Relaxed structures: P21/m Pt6Si5(001) on I41/amd WB(001)

4 cells of Pt6Si5(001) on 9 of WB(001), with [010] along [2-10]; the film is strained by +3.7% and −2.5% in the plane and −0.2% along its normal. The learned potential PET-MAD placed the film on the substrate, for up to three pairs of terminations. DFT then relaxed up to 6 Å on each side of the interface, with the rest of the substrate held and the rest of the film rigid, and the same atoms of each slab alone.

The interface (54 B, 48 Pt, 40 Si and 54 W atoms), relaxed in r2SCAN+rVV10:
196
Lattice="3.1234 6.2467 0 -12.4935 3.1234 0 0 0 40.32" pbc="T T F"
B -10.932 3.122 6.87
B -7.809 3.122 6.87
B -4.686 3.122 6.87
B -1.562 3.122 6.87
B 1.561 3.122 6.87
B -7.809 6.245 6.87
B -4.686 6.245 6.87
B -1.562 6.245 6.87
B 1.561 6.245 6.87
W -3.124 1.559 7.356
W -0.001 1.559 7.356
W -9.371 4.682 7.356
W -6.247 4.683 7.356
W -3.124 4.682 7.356
W -0.001 4.683 7.356
W -9.371 7.806 7.356
W -6.247 7.806 7.356
W -3.124 7.806 7.356
W -10.933 3.121 9.175
W -7.809 3.121 9.175
W -4.686 3.121 9.175
W -1.563 3.121 9.175
W 1.561 3.121 9.175
W -7.809 6.244 9.175
W -4.686 6.244 9.175
W -1.563 6.244 9.175
W 1.561 6.244 9.175
B -3.126 1.56 9.808
B -0.002 1.56 9.808
B -9.372 4.683 9.808
B -6.249 4.683 9.808
B -3.126 4.683 9.808
B -0.002 4.683 9.808
B -9.372 7.807 9.808
B -6.249 7.807 9.808
B -3.126 7.807 9.808
B -4.686 1.56 10.894
B -1.563 1.56 10.894
B -10.933 4.684 10.894
B -7.809 4.684 10.894
B -4.686 4.684 10.894
B -1.563 4.684 10.894
B 1.561 4.684 10.894
B -7.809 7.807 10.894
B -4.686 7.807 10.894
W -9.372 3.122 11.591
W -6.249 3.122 11.591
W -3.125 3.122 11.591
W -0.002 3.122 11.591
W -9.372 6.246 11.591
W -6.249 6.246 11.591
W -3.125 6.246 11.591
W -0.002 6.246 11.591
W 3.121 6.246 11.591
W -4.686 1.567 13.35
W -1.562 1.569 13.361
W -10.93 4.684 13.374
W -7.812 4.668 13.366
W -4.687 4.674 13.352
W -1.559 4.676 13.368
W 1.555 4.677 13.358
W -7.808 7.824 13.354
W -4.695 7.823 13.368
B -6.241 6.245 14.043
B -3.127 6.243 14.046
B -12.49 3.125 14.069
B -9.377 3.125 14.089
B -6.255 3.121 14.069
B -3.125 3.119 14.068
B 0.004 3.123 14.076
B -0.002 6.249 14.056
B -9.378 6.252 14.051
B -3.123 1.551 15.117
B 0.008 1.564 15.133
B -9.372 4.686 15.124
B -6.246 4.689 15.121
B -3.127 4.675 15.11
B -0.004 4.696 15.122
B -9.374 7.814 15.11
B -6.252 7.807 15.118
B -3.129 7.803 15.106
W -7.813 6.262 15.739
W -10.932 3.13 15.826
W -7.81 3.105 15.827
W -4.696 3.107 15.768
W -1.561 3.113 15.795
W 1.562 3.138 15.818
W 1.574 6.244 15.772
W -4.679 6.251 15.78
W -1.576 6.262 15.783
W -3.124 1.549 17.602
W -3.134 4.628 17.588
W -9.361 4.723 17.576
W -6.261 4.665 17.602
W -0.02 4.706 17.593
W -6.239 7.765 17.603
W 0.033 1.547 17.7
W -9.373 7.809 17.71
W -3.127 7.804 17.698
B -7.796 6.228 17.928
B -4.68 3.087 18.046
B 1.544 6.258 18.012
B -1.544 3.113 18.102
B -4.688 6.204 18.068
B -1.602 6.235 18.083
B -10.9 3.114 18.198
B -7.845 3.144 18.218
B 1.581 3.16 18.202
Pt -9.374 3.091 19.893
Si -4.446 4.439 19.868
Pt -2.498 3.12 20.003
Pt -0.766 6.027 20.038
Pt -7.872 6.156 20
Pt 0.401 3.322 20.135
Pt -6.551 3.377 20.141
Pt -1.144 0.301 20.168
Si -11.425 4.199 20.154
Pt -5.027 6.705 20.199
Si -2.748 7.344 20.247
Si -9.926 7.351 20.21
Si -2.78 1.353 21.594
Si -8.17 4.419 21.611
Si -6.723 7.581 21.628
Si -1.231 4.354 21.661
Si -5.832 3.022 22.402
Si 1.106 3.029 22.422
Pt -10.475 3.621 22.399
Si -4.277 6.121 22.394
Si 2.71 6.138 22.407
Pt -8.952 6.75 22.435
Pt -1.857 6.753 22.449
Pt -3.472 3.662 22.516
Pt -2.707 1.231 23.995
Pt -8.191 4.355 23.99
Pt -1.131 4.359 24.019
Pt -6.631 7.505 24.006
Pt 0.145 1.597 24.069
Pt -5.369 4.812 24.071
Pt 1.703 4.769 24.075
Pt -3.752 7.874 24.065
Si -10.27 3.497 24.913
Si -3.242 3.497 24.913
Si -8.708 6.62 24.913
Si -1.681 6.62 24.913
Si -1.295 0.372 25.754
Si -6.761 3.496 25.754
Si 0.267 3.496 25.754
Si -5.199 6.619 25.754
Pt -3.32 1.54 26.715
Pt -8.786 4.664 26.715
Pt -1.758 4.664 26.715
Pt -7.224 7.787 26.715
Pt -11.745 4.385 26.784
Pt -4.718 4.385 26.784
Pt -10.184 7.508 26.784
Pt -3.156 7.508 26.784
Si -8.309 2.437 27.74
Si -1.281 2.437 27.74
Si -6.747 5.56 27.74
Si 0.281 5.56 27.74
Si -4.799 2.432 28.584
Si -10.264 5.555 28.584
Si -3.237 5.555 28.584
Si -8.703 8.678 28.584
Pt -2.692 1.16 29.427
Pt -8.158 4.283 29.427
Pt -1.131 4.283 29.427
Pt -6.596 7.407 29.427
Pt 0.126 1.567 29.509
Pt -5.34 4.691 29.509
Pt 1.688 4.691 29.509
Pt -3.778 7.814 29.509
Pt -4.587 2.27 31.007
Pt -10.053 5.393 31.007
Pt -3.026 5.393 31.007
Pt -8.492 8.517 31.007
Si -9.279 2.97 31.11
Si -2.251 2.97 31.11
Si -7.717 6.093 31.11
Si -0.69 6.093 31.11
Si 0.189 1.508 31.932
Si -5.277 4.632 31.932
Si 1.751 4.632 31.932
Si -3.715 7.755 31.932
Si -3.735 1.75 33.339
Pt -8.565 2.586 33.298
Pt -1.538 2.586 33.298
Si -9.201 4.873 33.339
Si -2.174 4.873 33.339
Pt -7.004 5.71 33.298
Pt 0.024 5.71 33.298
Si -7.639 7.996 33.339
Pt -5.77 2.952 33.465
Pt 1.257 2.952 33.465
Pt -4.209 6.075 33.465
Pt 2.819 6.075 33.465

The strained slab of P21/m Pt6Si5(001) alone (48 Pt and 40 Si atoms), relaxed in r2SCAN+rVV10:
88
Lattice="3.1234 6.2467 0 -12.4935 3.1234 0 0 0 26.88" pbc="T T F"
Pt -9.315 3.015 6.772
Pt -2.289 2.974 6.772
Si -4.315 4.21 6.841
Pt -7.746 6.15 6.772
Pt -0.722 6.166 6.769
Si -9.79 7.343 6.84
Si -2.781 7.346 6.849
Pt -6.501 3.391 6.908
Pt 0.523 3.391 6.917
Si -11.359 4.228 6.857
Pt -4.952 6.489 6.913
Pt 2.078 6.504 6.901
Si -1.223 4.455 8.242
Si -2.761 1.31 8.291
Si -8.226 4.45 8.262
Si -6.678 7.58 8.273
Si -5.754 2.965 9.08
Si 1.187 3.027 9.136
Si -4.245 6.12 9.109
Si 2.856 6.076 9.06
Pt -10.474 3.715 9.196
Pt -3.448 3.708 9.199
Pt -8.95 6.783 9.204
Pt -1.912 6.789 9.208
Pt -2.717 1.293 10.683
Pt -8.174 4.409 10.68
Pt -1.127 4.389 10.672
Pt -6.611 7.527 10.678
Pt 0.101 1.655 10.777
Pt -5.357 4.806 10.781
Pt 1.688 4.872 10.773
Pt -3.789 7.97 10.776
Si -10.268 3.535 11.618
Si -3.241 3.535 11.618
Si -8.707 6.659 11.618
Si -1.679 6.659 11.618
Si -1.294 0.41 12.458
Si -6.76 3.534 12.458
Si 0.268 3.534 12.458
Si -5.198 6.657 12.458
Pt -3.318 1.579 13.42
Pt -8.784 4.702 13.42
Pt -1.757 4.702 13.42
Pt -7.223 7.825 13.42
Pt -11.744 4.423 13.489
Pt -4.716 4.423 13.489
Pt -10.182 7.546 13.489
Pt -3.154 7.546 13.489
Si -8.307 2.475 14.445
Si -1.279 2.475 14.445
Si -6.745 5.598 14.445
Si 0.282 5.598 14.445
Si -4.797 2.47 15.288
Si -10.263 5.593 15.288
Si -3.235 5.593 15.288
Si -8.701 8.716 15.288
Pt -2.691 1.198 16.132
Pt -8.157 4.321 16.132
Pt -1.129 4.321 16.132
Pt -6.595 7.445 16.132
Pt 0.128 1.605 16.214
Pt -5.338 4.729 16.214
Pt 1.689 4.729 16.214
Pt -3.776 7.852 16.214
Pt -4.586 2.308 17.712
Pt -10.052 5.431 17.712
Pt -3.024 5.431 17.712
Pt -8.49 8.555 17.712
Si -9.277 3.008 17.815
Si -2.25 3.008 17.815
Si -7.716 6.132 17.815
Si -0.688 6.132 17.815
Si 0.191 1.547 18.636
Si -5.275 4.67 18.636
Si 1.752 4.67 18.636
Si -3.714 7.793 18.636
Si -3.734 1.788 20.043
Pt -8.564 2.624 20.003
Pt -1.536 2.624 20.003
Si -9.2 4.911 20.043
Si -2.172 4.911 20.043
Pt -7.002 5.748 20.003
Pt 0.026 5.748 20.003
Si -7.638 8.035 20.043
Pt -5.769 2.99 20.169
Pt 1.259 2.99 20.169
Pt -4.207 6.113 20.169
Pt 2.821 6.113 20.169

The interface (54 B, 48 Pt, 40 Si and 54 W atoms), relaxed in r2SCAN+rVV10:
196
Lattice="3.1234 6.2467 0 -12.4935 3.1234 0 0 0 40.32" pbc="T T F"
B -10.932 3.122 6.739
B -7.809 3.122 6.739
B -4.686 3.122 6.739
B -1.562 3.122 6.739
B 1.561 3.122 6.739
B -7.809 6.245 6.739
B -4.686 6.245 6.739
B -1.562 6.245 6.739
B 1.561 6.245 6.739
W -3.124 1.559 7.225
W -0.001 1.559 7.225
W -9.371 4.682 7.225
W -6.247 4.683 7.225
W -3.124 4.682 7.225
W -0.001 4.683 7.225
W -9.371 7.806 7.225
W -6.247 7.806 7.225
W -3.124 7.806 7.225
W -10.933 3.121 9.044
W -7.809 3.121 9.044
W -4.686 3.121 9.044
W -1.563 3.121 9.044
W 1.561 3.121 9.044
W -7.809 6.244 9.044
W -4.686 6.244 9.044
W -1.563 6.244 9.044
W 1.561 6.244 9.044
B -3.126 1.56 9.676
B -0.002 1.56 9.676
B -9.372 4.683 9.676
B -6.249 4.683 9.676
B -3.126 4.683 9.676
B -0.002 4.683 9.676
B -9.372 7.807 9.676
B -6.249 7.807 9.676
B -3.126 7.807 9.676
B -4.686 1.56 10.763
B -1.563 1.56 10.763
B -10.933 4.684 10.763
B -7.809 4.684 10.763
B -4.686 4.684 10.763
B -1.563 4.684 10.763
B 1.561 4.684 10.763
B -7.809 7.807 10.763
B -4.686 7.807 10.763
W -9.372 3.122 11.46
W -6.249 3.122 11.46
W -3.125 3.122 11.46
W -0.002 3.122 11.46
W -9.372 6.246 11.46
W -6.249 6.246 11.46
W -3.125 6.246 11.46
W -0.002 6.246 11.46
W 3.121 6.246 11.46
W -4.673 1.549 13.236
W -1.561 1.559 13.238
W -10.934 4.687 13.244
W -7.809 4.682 13.236
W -4.68 4.693 13.235
W -1.562 4.687 13.247
W 1.553 4.678 13.236
W -7.808 7.808 13.229
W -4.68 7.805 13.236
B -0.005 0.001 13.929
B -9.369 3.123 13.924
B -6.236 3.122 13.923
B -3.119 3.119 13.931
B -0.003 3.121 13.942
B -9.381 6.244 13.92
B -6.241 6.24 13.928
B -3.115 6.249 13.936
B 0.003 6.244 13.944
B -6.233 1.563 14.977
B -3.108 1.558 14.983
B 0.002 1.563 14.977
B -9.372 4.679 14.967
B -6.241 4.691 14.97
B -3.124 4.681 14.979
B -0.005 4.689 14.985
B -9.375 7.802 14.961
B -6.244 7.809 14.953
W -4.679 3.11 15.65
W -7.816 6.274 15.638
W -10.94 3.106 15.665
W -7.802 3.106 15.667
W -1.56 3.119 15.682
W 1.563 3.135 15.693
W 1.566 6.226 15.671
W -4.665 6.268 15.666
W -1.559 6.262 15.686
W -9.37 4.643 17.396
W -6.263 4.73 17.414
W -3.078 4.691 17.437
W -9.364 7.8 17.45
W -6.251 7.793 17.413
W -6.257 1.616 17.53
W -3.109 1.556 17.468
W 0.012 1.59 17.48
W 0.015 4.691 17.469
B -4.695 3.212 17.899
B -1.555 3.109 18.042
B -7.855 6.233 18.006
B -10.893 3.099 18.081
B -7.81 3.147 18.063
B -10.951 6.196 18.113
B -1.564 6.237 18.088
B -4.72 6.281 18.061
B 1.573 6.28 18.059
Si -5.114 4.588 19.715
Si 1.54 4.643 19.675
Pt -9.364 6.026 19.732
Pt -6.613 6.345 19.75
Pt -4.498 2.304 19.762
Pt -9.329 3.064 19.751
Pt -3.278 6.133 19.772
Pt -9.142 9.286 19.777
Si -7.019 2.282 19.945
Si -0.065 2.274 19.907
Pt -0.287 6.097 19.887
Pt -2.063 3.514 20.151
Pt -6.75 4.121 21.628
Pt 0.286 4.033 21.673
Pt -1.355 1.085 21.782
Pt -5.172 7.429 21.773
Pt -10.932 4.569 21.926
Si -7.255 8.507 21.885
Si -3.328 2.308 22.035
Si -8.714 5.394 22
Si -1.668 5.422 21.96
Pt -9.422 7.668 22.023
Pt -5.501 1.447 22.133
Pt -3.901 4.632 22.065
Si -0.068 2.389 23.443
Si -5.581 5.638 23.395
Si 1.429 5.58 23.412
Si -7.154 2.495 23.469
Si -10.184 4.135 24.193
Pt -7.748 4.793 24.214
Pt -0.738 4.757 24.215
Si -8.693 7.306 24.248
Pt -2.314 1.652 24.274
Si -3.191 4.164 24.272
Si -1.604 7.264 24.289
Pt -6.255 7.89 24.256
Pt -7.043 2.384 25.815
Pt -0.015 2.384 25.815
Pt -5.481 5.507 25.815
Pt 1.546 5.507 25.815
Pt -4.182 2.746 25.907
Pt -9.648 5.869 25.907
Pt -2.621 5.869 25.907
Pt -8.087 8.992 25.907
Si -2.116 1.53 26.731
Si -7.582 4.653 26.731
Si -0.554 4.653 26.731
Si -6.02 7.777 26.731
Si -5.635 1.529 27.571
Si -11.101 4.652 27.571
Si -4.073 4.652 27.571
Si -9.539 7.775 27.571
Pt -7.659 2.697 28.533
Pt -0.632 2.697 28.533
Pt -6.098 5.82 28.533
Pt 0.93 5.82 28.533
Pt -3.591 2.418 28.602
Pt -9.057 5.541 28.602
Pt -2.029 5.541 28.602
Pt -7.495 8.664 28.602
Si -0.183 0.48 29.587
Si -5.649 3.603 29.587
Si 1.379 3.603 29.587
Si -4.087 6.726 29.587
Si -9.115 3.581 30.463
Si -2.087 3.581 30.463
Si -7.553 6.705 30.463
Si -0.525 6.705 30.463
Pt -4.2 2.723 31.232
Pt -9.666 5.847 31.232
Pt -2.638 5.847 31.232
Pt -8.104 8.97 31.232
Pt -7.144 2.356 31.299
Pt -0.117 2.356 31.299
Pt -5.583 5.479 31.299
Pt 1.445 5.479 31.299
Si -0.969 0.847 33.023
Pt -8.994 3.573 33.017
Pt -1.966 3.573 33.017
Si -6.435 3.971 33.023
Si 0.592 3.971 33.023
Pt -7.432 6.697 33.017
Pt -0.405 6.697 33.017
Si -4.874 7.094 33.023
Si -4.192 2.732 33.611
Si -9.658 5.855 33.611
Si -2.631 5.855 33.611
Si -8.097 8.978 33.611

The strained slab of P21/m Pt6Si5(001) alone (48 Pt and 40 Si atoms), relaxed in r2SCAN+rVV10:
88
Lattice="3.1234 6.2467 0 -12.4935 3.1234 0 0 0 26.88" pbc="T T F"
Si -6.922 2.198 6.483
Si 0.105 2.196 6.483
Si -5.361 5.318 6.483
Si 1.667 5.32 6.483
Pt -11.805 3.045 6.593
Pt -4.777 3.044 6.593
Pt -10.244 6.169 6.593
Pt -3.217 6.17 6.593
Pt -8.909 3.402 6.983
Pt -1.883 3.395 6.984
Pt -7.35 6.516 6.984
Pt -0.32 6.523 6.983
Pt -1.14 1.007 8.496
Pt -6.605 4.13 8.497
Pt 0.421 4.131 8.495
Pt -5.046 7.255 8.495
Si -3.183 2.182 8.59
Si -8.648 5.305 8.592
Si -1.621 5.306 8.585
Si -7.088 8.43 8.582
Pt -5.362 1.37 8.825
Pt -10.827 4.494 8.825
Pt -3.799 4.493 8.825
Pt -9.266 7.616 8.825
Si -7.013 2.411 10.174
Si 0.016 2.413 10.174
Si -5.45 5.537 10.173
Si 1.577 5.535 10.174
Pt -2.204 1.605 10.979
Si -10.082 4.096 10.997
Si -3.054 4.097 10.998
Pt -7.67 4.728 10.979
Pt -0.643 4.728 10.98
Si -8.52 7.22 10.998
Si -1.492 7.219 10.998
Pt -6.109 7.851 10.98
Pt -6.925 2.33 12.56
Pt 0.103 2.33 12.56
Pt -5.363 5.453 12.56
Pt 1.664 5.453 12.56
Pt -4.065 2.692 12.653
Pt -9.53 5.815 12.653
Pt -2.503 5.815 12.653
Pt -7.969 8.938 12.653
Si -1.998 1.476 13.477
Si -7.464 4.599 13.477
Si -0.436 4.599 13.477
Si -5.902 7.723 13.477
Si -5.517 1.475 14.317
Si -10.983 4.598 14.317
Si -3.955 4.598 14.317
Si -9.421 7.721 14.317
Pt -3.473 2.364 15.348
Pt -7.541 2.643 15.279
Pt -0.514 2.643 15.279
Pt -8.939 5.487 15.348
Pt -1.912 5.487 15.348
Pt -5.98 5.766 15.279
Pt 1.048 5.766 15.279
Pt -7.378 8.61 15.348
Si -0.065 0.426 16.332
Si -5.531 3.549 16.332
Si 1.497 3.549 16.332
Si -3.969 6.672 16.332
Si -8.997 3.527 17.209
Si -1.969 3.527 17.209
Si -7.435 6.651 17.209
Si -0.407 6.651 17.209
Pt -7.027 2.302 18.045
Pt 0.001 2.302 18.045
Pt -4.082 2.669 17.978
Pt -5.465 5.425 18.045
Pt 1.563 5.425 18.045
Pt -9.548 5.793 17.978
Pt -2.521 5.793 17.978
Pt -7.987 8.916 17.978
Si -0.852 0.793 19.768
Pt -8.876 3.519 19.763
Pt -1.848 3.519 19.763
Si -6.317 3.917 19.768
Si 0.71 3.917 19.768
Pt -7.314 6.643 19.763
Pt -0.287 6.643 19.763
Si -4.756 7.04 19.768
Si -4.075 2.678 20.357
Si -9.541 5.801 20.357
Si -2.513 5.801 20.357
Si -7.979 8.924 20.357

The interface (54 B, 48 Pt, 40 Si and 54 W atoms), relaxed in r2SCAN+rVV10:
196
Lattice="3.1234 6.2467 0 -12.4935 3.1234 0 0 0 40.32" pbc="T T F"
B -10.932 3.122 6.95
B -7.809 3.122 6.95
B -4.686 3.122 6.95
B -1.562 3.122 6.95
B 1.561 3.122 6.95
B -7.809 6.245 6.95
B -4.686 6.245 6.95
B -1.562 6.245 6.95
B 1.561 6.245 6.95
W -3.124 1.559 7.436
W -0.001 1.559 7.436
W -9.371 4.682 7.436
W -6.247 4.683 7.436
W -3.124 4.682 7.436
W -0.001 4.683 7.436
W -9.371 7.806 7.436
W -6.247 7.806 7.436
W -3.124 7.806 7.436
W -10.933 3.121 9.255
W -7.809 3.121 9.255
W -4.686 3.121 9.255
W -1.563 3.121 9.255
W 1.561 3.121 9.255
W -7.809 6.244 9.255
W -4.686 6.244 9.255
W -1.563 6.244 9.255
W 1.561 6.244 9.255
B -3.126 1.56 9.888
B -0.002 1.56 9.888
B -9.372 4.683 9.888
B -6.249 4.683 9.888
B -3.126 4.683 9.888
B -0.002 4.683 9.888
B -9.372 7.807 9.888
B -6.249 7.807 9.888
B -3.126 7.807 9.888
B -4.686 1.56 10.975
B -1.563 1.56 10.975
B -10.933 4.684 10.975
B -7.809 4.684 10.975
B -4.686 4.684 10.975
B -1.563 4.684 10.975
B 1.561 4.684 10.975
B -7.809 7.807 10.975
B -4.686 7.807 10.975
W -9.372 3.122 11.671
W -6.249 3.122 11.671
W -3.125 3.122 11.671
W -0.002 3.122 11.671
W -9.372 6.246 11.671
W -6.249 6.246 11.671
W -3.125 6.246 11.671
W -0.002 6.246 11.671
W 3.121 6.246 11.671
W -4.683 1.57 13.444
W -1.556 1.567 13.449
W -10.938 4.696 13.441
W -7.813 4.678 13.448
W -4.685 4.678 13.446
W 1.562 4.681 13.444
W -7.819 7.811 13.433
W -4.682 7.814 13.445
W -1.56 4.674 13.452
B -0.005 0.001 14.14
B -9.37 3.129 14.144
B -6.251 6.247 14.133
B -3.117 6.249 14.133
B 0.005 6.249 14.135
B -6.249 3.125 14.157
B -3.115 3.115 14.163
B -0.003 3.127 14.173
B -9.382 6.25 14.153
B -6.245 1.561 15.192
B -3.114 1.571 15.195
B 0.001 1.565 15.199
B -9.374 4.693 15.194
B -6.249 4.686 15.18
B -3.114 4.68 15.17
B 0 4.689 15.202
B -9.382 7.813 15.203
B -6.257 7.813 15.163
W -10.931 3.141 15.85
W -7.814 3.113 15.902
W -4.697 3.114 15.881
W -1.557 3.118 15.924
W 1.55 3.129 15.9
W -7.812 6.264 15.854
W -4.672 6.256 15.857
W -1.543 6.267 15.855
W 1.556 6.253 15.866
W -3.109 4.69 17.61
W -6.259 1.589 17.74
W -9.38 4.675 17.703
W -6.249 4.697 17.701
W -9.393 7.844 17.725
W -6.265 7.766 17.652
W -3.156 1.578 17.773
W -0.018 1.584 17.836
W 0.039 4.744 17.798
B -10.968 3.082 18.148
B -7.835 6.232 18.114
B 1.56 6.31 18.137
B -4.706 6.232 18.234
B -1.602 6.232 18.207
B -1.536 3.146 18.29
B -4.702 3.195 18.287
B -10.895 6.249 18.31
B -7.793 3.109 18.374
Si -9.442 3.103 19.665
Si -2.826 3.577 19.795
Si -0.128 6.286 19.859
Si -7.132 6.882 19.92
Si 1.603 4.483 19.995
Pt -3.37 6.002 19.999
Si -5.499 4.629 20.079
Si -7.302 2.005 20.244
Pt -4.722 2.148 20.242
Pt -10.513 5.206 20.278
Si -0.459 1.715 20.408
Pt -8.739 8.62 20.466
Pt 1.493 6.362 21.748
Pt -5.37 6.385 21.836
Pt -6.574 3.466 21.943
Pt 0.309 3.459 21.949
Pt -2.585 2.954 22.017
Pt -9.592 3.066 22.018
Pt -8.172 6.088 21.95
Pt -1.241 6.103 21.968
Si -3.287 5.218 22.668
Si -4.717 2.1 22.835
Si -10.248 5.294 22.801
Si -8.616 8.359 22.847
Si -8.166 2.088 23.598
Si -1.13 2.075 23.622
Si -6.706 5.271 23.657
Si 0.291 5.254 23.661
Pt -10.29 3.323 24.648
Pt -4.645 6.136 24.59
Pt 2.374 6.131 24.568
Pt -1.708 6.43 24.648
Pt -8.732 6.456 24.632
Pt -6.204 2.994 24.66
Pt 0.835 2.983 24.675
Pt -3.261 3.288 24.651
Si -2.752 1.055 25.634
Si -8.218 4.179 25.634
Si -1.19 4.179 25.634
Si -6.656 7.302 25.634
Si -11.735 4.173 26.478
Si -4.708 4.173 26.478
Si -10.174 7.297 26.478
Si -3.146 7.297 26.478
Pt -9.665 2.959 27.303
Pt -2.637 2.959 27.303
Pt -8.103 6.082 27.303
Pt -1.075 6.082 27.303
Pt -6.809 3.323 27.388
Pt 0.218 3.323 27.388
Pt -5.247 6.447 27.388
Pt 1.78 6.447 27.388
Si -3.62 1.522 28.944
Si -9.086 4.646 28.944
Si -2.058 4.646 28.944
Si -7.524 7.769 28.944
Pt -11.514 4.02 28.971
Pt -4.486 4.02 28.971
Pt -9.952 7.143 28.971
Pt -2.924 7.143 28.971
Si -6.692 3.203 29.775
Si 0.336 3.203 29.775
Si -5.13 6.326 29.775
Si 1.897 6.326 29.775
Pt -2.882 1.133 31.128
Pt -8.348 4.256 31.128
Pt -1.321 4.256 31.128
Pt -6.786 7.38 31.128
Si -10.529 3.438 31.413
Si -3.502 3.438 31.413
Si -8.967 6.561 31.413
Si -1.94 6.561 31.413
Pt -0.074 1.489 31.461
Pt -5.54 4.613 31.461
Pt 1.488 4.613 31.461
Pt -3.978 7.736 31.461
Pt -4.805 2.201 32.995
Pt -10.271 5.325 32.995
Pt -3.243 5.325 32.995
Pt -8.709 8.448 32.995
Pt -8.966 2.572 33.4
Pt -1.938 2.572 33.4
Si -6.801 3.416 33.422
Si 0.227 3.416 33.422
Pt -7.404 5.695 33.4
Pt -0.377 5.695 33.4
Si -5.239 6.54 33.422
Si 1.788 6.54 33.422

The strained slab of P21/m Pt6Si5(001) alone (48 Pt and 40 Si atoms), relaxed in r2SCAN+rVV10:
88
Lattice="3.1234 6.2467 0 -12.4935 3.1234 0 0 0 28" pbc="T T F"
Si -0.994 6.575 6.961
Si -9.778 3.09 7.105
Pt -12.256 3.155 7.24
Si -2.717 3.621 7.219
Si -9.172 7.077 7.404
Pt -3.232 6.066 7.503
Si 1.035 5.59 7.553
Si -5.133 4.69 7.748
Pt -4.813 2.388 7.779
Si -0.661 2.272 7.92
Pt -10.453 5.202 7.928
Si -7.728 2.01 7.97
Pt 0.434 3.994 9.159
Pt -6.716 3.765 9.304
Pt -8.245 6.271 9.424
Pt -5.279 6.399 9.435
Pt -1.101 6.37 9.5
Pt -1.279 0.335 9.598
Pt -9.664 2.971 9.56
Pt -2.575 3.084 9.581
Si -3.138 5.357 10.239
Si -4.766 2.312 10.3
Si -10.207 5.26 10.341
Si -8.672 8.431 10.317
Si -8.117 2.118 11.081
Si -1.12 2.173 11.184
Si -6.69 5.343 11.168
Si 0.352 5.364 11.176
Pt -6.186 3.052 12.148
Pt 0.85 3.103 12.078
Pt -10.264 3.35 12.204
Pt -3.233 3.362 12.206
Pt -4.598 6.188 12.181
Pt 2.423 6.151 12.239
Pt -8.687 6.49 12.18
Pt -1.665 6.458 12.188
Si -2.72 1.117 13.176
Si -8.186 4.24 13.176
Si -1.158 4.24 13.176
Si -6.624 7.364 13.176
Si -11.704 4.235 14.019
Si -4.676 4.235 14.019
Si -10.142 7.359 14.019
Si -3.114 7.359 14.019
Pt -9.633 3.02 14.844
Pt -2.605 3.02 14.844
Pt -8.071 6.144 14.844
Pt -1.044 6.144 14.844
Pt -6.778 3.385 14.929
Pt 0.25 3.385 14.929
Pt -5.216 6.509 14.929
Pt 1.812 6.509 14.929
Si -3.588 1.584 16.486
Pt -11.482 4.082 16.513
Pt -4.454 4.082 16.513
Si -9.054 4.707 16.486
Si -2.027 4.707 16.486
Pt -9.92 7.205 16.513
Pt -2.893 7.205 16.513
Si -7.492 7.831 16.486
Si -6.66 3.265 17.317
Si 0.367 3.265 17.317
Si -5.099 6.388 17.317
Si 1.929 6.388 17.317
Pt -2.851 1.195 18.67
Pt -8.317 4.318 18.67
Pt -1.289 4.318 18.67
Pt -6.755 7.441 18.67
Pt -0.042 1.551 19.003
Si -10.498 3.5 18.954
Si -3.47 3.5 18.954
Pt -5.508 4.674 19.003
Pt 1.519 4.675 19.003
Si -8.936 6.623 18.954
Si -1.908 6.623 18.954
Pt -3.946 7.798 19.003
Pt -4.774 2.263 20.537
Pt -10.239 5.387 20.537
Pt -3.212 5.387 20.537
Pt -8.678 8.51 20.537
Pt -8.934 2.634 20.941
Pt -1.907 2.634 20.941
Pt -7.373 5.757 20.941
Pt -0.345 5.757 20.941
Si -1.303 0.355 20.963
Si -6.769 3.478 20.963
Si 0.258 3.478 20.963
Si -5.208 6.602 20.963
